Relaxed crystal structures

Ba3Ag2Si2Te8 (I-42d), relaxed in r2SCAN+rVV10:
{"group": "I-42d", "cell": {"a": 15.848, "c": 16.364}, "sites": [["Ba", "8c", 0, 0, 0.3675], ["Ba", "8d", 0.9868, 0.25, 0.125], ["Ba", "8d", 0.2721, 0.25, 0.125], ["Ag", "8d", 0.6292, 0.25, 0.125], ["Ag", "8c", 0, 0, 0.1351], ["Si", "16e", 0.0148, 0.2705, 0.3932], ["Te", "16e", 0.1008, 0.3695, 0.4789], ["Te", "16e", 0.9338, 0.1701, 0.4836], ["Te", "16e", 0.9168, 0.3616, 0.3089], ["Te", "16e", 0.1046, 0.1861, 0.2959]]}

Na4AgAlTe4 (Pbca), relaxed in r2SCAN+rVV10:
{"group": "Pbca", "cell": {"a": 14.098, "b": 13.272, "c": 13.682}, "sites": [["Al", "8c", 0.1366, 0.1178, 0.1299], ["Ag", "8c", 0.3897, 0.1041, 0.357], ["Na", "8c", 0.153, 0.4174, 0.1709], ["Na", "8c", 0.1449, 0.151, 0.3932], ["Na", "8c", 0.4144, 0.3471, 0.1056], ["Na", "8c", 0.3478, 0.3602, 0.3819], ["Te", "8c", 0.2736, 0.2145, 0.2228], ["Te", "8c", 0.2175, 0.0023, -0.0027], ["Te", "8c", 0.0274, 0.254, 0.0525], ["Te", "8c", 0.038, 0.01, 0.2539]]}

CsLa2Ag3Te5 (Cmcm), relaxed in r2SCAN+rVV10:
{"group": "Cmcm", "cell": {"a": 4.675, "b": 16.134, "c": 19.12}, "sites": [["Cs", "4c", 0, 0.4413, 0.25], ["La", "8f", 0, 0.3083, 0.5939], ["Ag", "8f", 0, 0.0851, 0.5269], ["Ag", "4c", 0, 0.1602, 0.25], ["Te", "8f", 0, 0.0583, 0.1211], ["Te", "8f", 0, 0.3316, 0.0723], ["Te", "4c", 0, 0.7549, 0.25]]}

KBa6Ag3Te14 (P63/mcm), relaxed in r2SCAN+rVV10:
{"group": "P6_3/mcm", "cell": {"a": 14.394, "c": 9.249}, "sites": [["K", "2b", 0, 0, 0], ["Ba", "12j", 0.4544, 0.2116, 0.25], ["Ag", "6g", 0.8041, 0, 0.25], ["Te", "6g", 0.1874, 0, 0.25], ["Te", "12k", 0.6678, 0, 0.0222], ["Te", "6g", 0.5278, 0, 0.25], ["Te", "4d", "1/3", "2/3", 0]]}

TlBa6Ag3Te14 (P63/mcm), relaxed in r2SCAN+rVV10:
{"group": "P6_3/mcm", "cell": {"a": 14.407, "c": 9.186}, "sites": [["Tl", "2b", 0, 0, 0], ["Ba", "12j", 0.4542, 0.2118, 0.25], ["Ag", "6g", 0.8059, 0, 0.25], ["Te", "6g", 0.1868, 0, 0.25], ["Te", "12k", 0.6689, 0, 0.0212], ["Te", "6g", 0.528, 0, 0.25], ["Te", "4d", "1/3", "2/3", 0]]}

TlSr6Ag3Te14 (P63/mcm), relaxed in r2SCAN+rVV10:
{"group": "P6_3/mcm", "cell": {"a": 13.948, "c": 9.134}, "sites": [["Tl", "2b", 0, 0, 0], ["Sr", "12j", 0.457, 0.216, 0.25], ["Ag", "6g", 0.8009, 0, 0.25], ["Te", "6g", 0.1914, 0, 0.25], ["Te", "12k", 0.664, 0, 0.0202], ["Te", "6g", 0.5191, 0, 0.25], ["Te", "4d", "1/3", "2/3", 0]]}

Ba3Sr3Ag4Te14 (P63/m), relaxed in r2SCAN+rVV10:
{"group": "P6_3/m", "cell": {"a": 14.229, "c": 9.173}, "sites": [["Ag", "2a", 0, 0, 0.25], ["Ag", "6h", 0.0001, 0.1988, 0.25], ["Ba", "6h", 0.4567, 0.2406, 0.25], ["Sr", "6h", 0.2153, 0.7586, 0.25], ["Te", "4f", "1/3", "2/3", 0.0114], ["Te", "6h", 0.0016, 0.8062, 0.25], ["Te", "6h", 0.0049, 0.481, 0.25], ["Te", "12i", 0.0018, 0.3363, 0.0226]]}

Ba3Sr3Ag4Te14 (P-3), relaxed in r2SCAN+rVV10:
{"group": "P-3", "cell": {"a": 14.217, "c": 9.146}, "sites": [["Ag", "2c", 0, 0, 0.1609], ["Ag", "6g", -0.0002, 0.1974, 0.242], ["Ba", "6g", 0.4562, 0.2405, 0.2511], ["Sr", "6g", 0.2149, 0.7586, 0.2496], ["Te", "2d", "1/3", "2/3", 0.0107], ["Te", "2d", "1/3", "2/3", 0.4879], ["Te", "6g", 0.0016, 0.8089, 0.241], ["Te", "6g", 0.0049, 0.4807, 0.2519], ["Te", "6g", 0.0007, 0.3365, 0.0156], ["Te", "6g", 0.0025, 0.3342, 0.4721]]}

TlEu6Ag3Te14 (P63/mcm), relaxed in r2SCAN+rVV10:
{"group": "P6_3/mcm", "cell": {"a": 13.704, "c": 9.158}, "sites": [["Tl", "2b", 0, 0, 0], ["Eu", "12j", 0.4569, 0.2178, 0.25], ["Ag", "6g", 0.7989, 0, 0.25], ["Te", "6g", 0.1939, 0, 0.25], ["Te", "12k", 0.6619, 0, 0.0207], ["Te", "6g", 0.514, 0, 0.25], ["Te", "4d", "1/3", "2/3", 0]]}
